Relaxed structures: P4/nmm LaSF(001) on I-42d CdGeAs2(100)

4 cells of LaSF(001) on 1 of CdGeAs2(100), with [110] along [010]; the film is strained by +4.3% and −1.4% in the plane and −1.5% along its normal. The learned potential PET-MAD placed the film on the substrate, for up to three pairs of terminations. DFT then relaxed up to 6 Å on each side of the interface, with the rest of the substrate held and the rest of the film rigid, and the same atoms of each slab alone.

The interface (32 As, 16 Cd, 24 F, 16 Ge, 24 La and 24 S atoms), relaxed in r2SCAN+rVV10:
136
Lattice="5.96 0 0 0 11.2657 0 0 0 57.6" pbc="T T F"
Ge 2.378 1.925 6.994
Cd 3.03 8.522 8.341
As 4.957 6.931 8.563
As 2.223 3.547 8.719
As 3.95 1.732 8.877
As 1.205 10.197 8.885
Cd 0.104 2.871 10.225
Cd 3.168 5.803 10.179
Ge 5.889 8.477 10.198
Ge 2.9 0.016 10.327
As 4.443 9.884 11.597
As 1.324 7.047 11.685
As 1.615 1.415 11.819
As 4.479 4.24 11.877
Cd 0 0 13.226
Ge 2.98 2.816 13.226
Ge 0 5.633 13.226
Cd 2.98 8.449 13.226
As 1.49 4.225 14.545
As 4.299 1.408 14.716
As 4.641 7.041 14.716
As 1.49 9.857 14.887
Ge 2.98 0 16.206
Cd 0 2.816 16.206
Cd 2.98 5.633 16.206
Ge 0 8.449 16.206
As 4.47 9.857 17.525
As 1.661 1.408 17.696
As 1.319 7.041 17.696
As 4.47 4.225 17.867
Cd 0 0 19.186
Ge 2.98 2.816 19.186
Ge 0 5.633 19.186
Cd 2.98 8.449 19.186
As 1.49 4.225 20.505
As 4.299 1.408 20.676
As 4.641 7.041 20.676
As 1.49 9.857 20.847
Ge 2.98 0 22.166
Cd 0 2.816 22.166
Cd 2.98 5.633 22.166
Ge 0 8.449 22.166
As 4.47 9.857 23.485
As 1.661 1.408 23.656
As 1.319 7.041 23.656
As 4.47 4.225 23.827
Cd 0 0 25.146
Ge 2.98 2.816 25.146
Ge 0 5.633 25.146
Cd 2.98 8.449 25.146
As 1.488 4.234 26.475
As 4.281 1.362 26.626
As 4.671 7.056 26.638
As 1.47 9.869 26.778
Cd 0.021 2.754 28.106
Cd 3.051 5.615 28.122
Ge 0.004 8.49 28.133
Ge 2.907 0.003 28.155
As 4.197 9.596 29.481
As 1.956 1.68 29.64
As 1.527 7.244 29.64
As 4.269 3.969 29.789
Cd 5.856 0.215 29.987
Ge 0.028 5.491 30.171
S 1.332 4.388 31.887
S 4.58 7.007 32.028
S 4.595 1.352 32.15
S 1.466 9.904 32.096
La 1.539 1.39 32.839
La 4.487 4.236 32.933
La 1.506 7.129 32.91
La 4.502 9.85 32.876
F 0.073 2.867 34.431
F 2.945 2.867 34.363
F 2.966 5.635 34.41
F 3.037 8.455 34.432
F 0.043 0.003 34.508
F 3.017 0.017 34.458
F 0.037 5.647 34.473
F 0.009 8.46 34.468
La 4.513 1.412 35.991
La 1.507 4.244 36.03
La 4.5 7.056 36.019
La 1.52 9.885 36.008
S 1.518 1.425 36.813
S 4.498 4.242 36.813
S 1.518 7.058 36.813
S 4.498 9.875 36.813
S 4.5 1.425 38.91
S 1.519 4.241 38.91
S 4.5 7.058 38.91
S 1.519 9.874 38.91
La 1.518 1.424 39.712
La 4.498 4.241 39.712
La 1.518 7.057 39.712
La 4.498 9.873 39.712
F 0.028 0.017 41.276
F 3.007 0.017 41.275
F 0.027 2.834 41.275
F 3.008 2.833 41.276
F 0.028 5.65 41.276
F 3.007 5.65 41.275
F 0.027 8.467 41.275
F 3.008 8.466 41.276
La 4.499 1.426 42.839
La 1.519 4.242 42.839
La 4.499 7.059 42.839
La 1.519 9.875 42.839
S 1.518 1.425 43.641
S 4.498 4.242 43.641
S 1.518 7.058 43.641
S 4.498 9.875 43.641
S 4.5 1.425 45.738
S 1.519 4.241 45.738
S 4.5 7.058 45.738
S 1.519 9.874 45.738
La 1.518 1.423 46.539
La 4.498 4.24 46.539
La 1.518 7.056 46.539
La 4.498 9.872 46.539
F 0.032 0.018 48.117
F 3.009 0.015 48.118
F 0.029 2.831 48.118
F 3.012 2.834 48.117
F 3.009 5.648 48.118
F 0.032 5.651 48.117
F 0.029 8.464 48.118
F 3.012 8.467 48.117
La 4.503 1.428 49.699
La 1.522 4.244 49.699
La 4.503 7.061 49.699
La 1.522 9.877 49.699
S 1.518 1.432 50.579
S 4.498 4.248 50.579
S 1.518 7.065 50.579
S 4.498 9.881 50.579

The strained slab of P4/nmm LaSF(001) alone (24 F, 24 La and 24 S atoms), relaxed in r2SCAN+rVV10:
72
Lattice="5.96 0 0 0 11.2657 0 0 0 32" pbc="T T F"
S 4.509 1.412 6.729
S 1.529 4.228 6.729
S 4.509 7.045 6.729
S 1.529 9.861 6.729
La 1.529 1.411 7.607
La 4.509 4.228 7.607
La 1.529 7.044 7.607
La 4.509 9.861 7.607
F 0.039 0.003 9.17
F 3.019 0.004 9.17
F 0.04 2.82 9.17
F 3.019 2.819 9.17
F 0.039 5.636 9.17
F 3.019 5.637 9.17
F 0.04 8.453 9.17
F 3.019 8.452 9.17
La 4.51 1.411 10.727
La 1.53 4.228 10.727
La 4.51 7.044 10.727
La 1.53 9.861 10.727
S 1.529 1.411 11.536
S 4.509 4.228 11.536
S 1.529 7.044 11.536
S 4.509 9.861 11.536
S 4.51 1.411 13.633
S 1.53 4.228 13.633
S 4.51 7.044 13.633
S 1.53 9.86 13.633
La 1.529 1.41 14.435
La 4.509 4.227 14.435
La 1.529 7.043 14.435
La 4.509 9.86 14.435
F 0.038 0.003 15.999
F 3.018 0.003 15.998
F 0.038 2.82 15.998
F 3.018 2.819 15.999
F 0.038 5.636 15.999
F 3.018 5.636 15.998
F 0.038 8.453 15.998
F 3.018 8.452 15.999
La 4.51 1.412 17.562
La 1.53 4.228 17.562
La 4.51 7.045 17.562
La 1.53 9.861 17.562
S 1.529 1.411 18.364
S 4.509 4.228 18.364
S 1.529 7.044 18.364
S 4.509 9.861 18.364
S 4.51 1.411 20.461
S 1.53 4.228 20.461
S 4.51 7.044 20.461
S 1.53 9.86 20.461
La 1.528 1.409 21.262
La 4.509 4.226 21.262
La 1.528 7.042 21.262
La 4.509 9.858 21.262
F 0.043 0.004 22.84
F 3.019 0.001 22.841
F 0.039 2.818 22.841
F 3.023 2.82 22.84
F 0.043 5.637 22.84
F 3.019 5.634 22.841
F 0.039 8.45 22.841
F 3.023 8.453 22.84
La 4.513 1.414 24.422
La 1.533 4.23 24.422
La 4.513 7.047 24.422
La 1.533 9.863 24.422
S 1.529 1.418 25.302
S 4.509 4.234 25.302
S 1.529 7.051 25.302
S 4.509 9.867 25.302

The interface (32 As, 16 Cd, 24 F, 16 Ge, 24 La and 24 S atoms), relaxed in r2SCAN+rVV10:
136
Lattice="5.96 0 0 0 11.2657 0 0 0 57.6" pbc="T T F"
As 4.866 0.452 6.835
As 0.744 10.051 7.043
Ge 2.952 11.015 8.389
Ge 5.455 8.421 8.492
Cd 5.536 2.296 8.571
Cd 3.569 6.512 8.679
As 1.783 1.492 9.708
As 1.208 7.091 9.714
As 4.446 4.28 9.928
As 4.308 9.88 10.054
Cd 0.122 0.12 11.299
Ge 2.983 2.848 11.312
Ge 0.046 5.62 11.287
Cd 2.813 8.306 11.422
As 1.49 4.225 12.644
As 4.299 1.408 12.815
As 4.641 7.041 12.815
As 1.49 9.857 12.986
Ge 2.98 0 14.305
Cd 0 2.816 14.305
Cd 2.98 5.633 14.305
Ge 0 8.449 14.305
As 4.47 9.857 15.624
As 1.661 1.408 15.795
As 1.319 7.041 15.795
As 4.47 4.225 15.966
Cd 0 0 17.285
Ge 2.98 2.816 17.285
Ge 0 5.633 17.285
Cd 2.98 8.449 17.285
As 1.49 4.225 18.605
As 4.299 1.408 18.775
As 4.641 7.041 18.775
As 1.49 9.857 18.946
Ge 2.98 0 20.265
Cd 0 2.816 20.265
Cd 2.98 5.633 20.265
Ge 0 8.449 20.265
As 4.47 9.857 21.584
As 1.661 1.408 21.755
As 1.319 7.041 21.755
As 4.47 4.225 21.926
Cd 0 0 23.245
Ge 2.98 2.816 23.245
Ge 0 5.633 23.245
Cd 2.98 8.449 23.245
As 1.49 4.225 24.565
As 4.299 1.408 24.735
As 4.641 7.041 24.735
As 1.49 9.857 24.906
Cd 0.259 2.565 26.095
Ge 5.919 8.525 26.236
Cd 2.858 5.755 26.262
Ge 2.975 11.227 26.252
As 4.583 4.083 27.365
As 4.593 10.052 27.67
As 1.748 1.341 27.825
As 1.208 7.19 27.811
Ge 5.935 5.361 28.894
Ge 3.499 2.607 28.974
Cd 3.263 8.329 29.102
Cd 5.603 0.84 29.435
As 2.098 4.37 30.142
As 3.945 6.088 30.239
S 0.777 0.854 31.918
S 3.805 9.391 31.989
S 0.9 6.63 32.303
S 4.046 3.624 32.503
La 0.982 3.74 33.042
La 0.942 9.338 33.048
La 3.943 0.87 33.06
La 3.94 6.548 33.178
F 2.354 2.217 34.591
F 2.445 8.015 34.649
F 5.374 8.033 34.641
F 5.397 10.739 34.563
F 2.394 10.772 34.558
F 5.497 2.193 34.665
F 2.412 5.124 34.662
F 5.468 5.145 34.695
La 3.941 3.694 36.136
La 0.944 0.895 36.217
La 0.947 6.535 36.198
La 3.914 9.357 36.218
S 3.922 0.896 36.998
S 0.942 3.712 36.998
S 3.922 6.529 36.998
S 0.942 9.345 36.998
S 0.943 0.896 39.095
S 3.924 3.712 39.095
S 0.943 6.529 39.095
S 3.924 9.345 39.095
La 3.922 0.895 39.897
La 0.942 3.711 39.897
La 3.922 6.528 39.897
La 0.942 9.344 39.897
F 2.431 2.304 41.459
F 5.412 2.304 41.461
F 2.432 5.12 41.461
F 5.411 5.121 41.459
F 2.431 7.937 41.459
F 5.412 7.937 41.461
F 2.432 10.753 41.461
F 5.411 10.754 41.459
La 0.943 0.896 43.023
La 3.923 3.713 43.023
La 0.943 6.529 43.023
La 3.923 9.346 43.023
S 3.922 0.896 43.825
S 0.942 3.712 43.825
S 3.922 6.529 43.825
S 0.942 9.345 43.825
S 0.943 0.896 45.922
S 3.924 3.712 45.922
S 0.943 6.529 45.922
S 3.924 9.345 45.922
La 3.922 0.894 46.723
La 0.942 3.71 46.723
La 3.922 6.527 46.723
La 0.942 9.343 46.723
F 2.433 2.302 48.302
F 5.416 2.305 48.301
F 2.436 5.121 48.301
F 5.413 5.118 48.302
F 2.433 7.935 48.302
F 5.416 7.938 48.301
F 2.436 10.754 48.301
F 5.413 10.751 48.302
La 0.947 0.898 49.883
La 3.926 3.715 49.883
La 0.947 6.531 49.883
La 3.926 9.348 49.883
S 3.922 0.902 50.763
S 0.942 3.719 50.763
S 3.922 6.535 50.763
S 0.942 9.351 50.763
